Relaxed structures: Fm-3m Ag(111) on Cmcm Ta3N5(001)

8 cells of Ag(111) on 3 of Ta3N5(001), with [12-3] along [310]; the film is strained by +2.4% and +0.7% in the plane and −1.0% along its normal. The learned potential PET-MAD placed the film on the substrate, for up to three pairs of terminations. DFT then relaxed up to 6 Å on each side of the interface, with the rest of the substrate held and the rest of the film rigid, and the same atoms of each slab alone.

The strained slab of Fm-3m Ag(111) alone (Ag40), relaxed in r2SCAN+rVV10:
40
Lattice="5.811 5.1202 0 -5.811 5.1202 0 0 0 22.4" pbc="T T F"
Ag -0.991 2.036 6.553
Ag 1.915 2.036 6.553
Ag -2.443 4.598 6.555
Ag 0.462 4.596 6.555
Ag 3.368 4.596 6.555
Ag -0.99 7.157 6.552
Ag 1.915 7.157 6.553
Ag 0.462 9.717 6.555
Ag -2.443 2.908 8.881
Ag 0.463 2.906 8.882
Ag -3.896 5.467 8.882
Ag -0.989 5.468 8.882
Ag 1.915 5.468 8.881
Ag 4.82 5.468 8.882
Ag -2.443 8.026 8.882
Ag 0.462 8.028 8.881
Ag 0.461 1.221 11.196
Ag -3.897 3.781 11.196
Ag -0.992 3.781 11.196
Ag 1.914 3.781 11.196
Ag -2.444 6.341 11.196
Ag 0.461 6.341 11.196
Ag 3.367 6.341 11.196
Ag -0.992 8.902 11.196
Ag -0.991 2.078 13.518
Ag 1.914 2.078 13.518
Ag -2.444 4.638 13.518
Ag 0.462 4.638 13.518
Ag 3.367 4.638 13.518
Ag -0.991 7.198 13.518
Ag 1.914 7.198 13.518
Ag 0.462 9.758 13.518
Ag -2.445 2.941 15.848
Ag 0.461 2.941 15.848
Ag -3.898 5.501 15.848
Ag -0.992 5.501 15.848
Ag 1.913 5.501 15.848
Ag 4.819 5.501 15.848
Ag -2.445 8.061 15.848
Ag 0.461 8.061 15.848
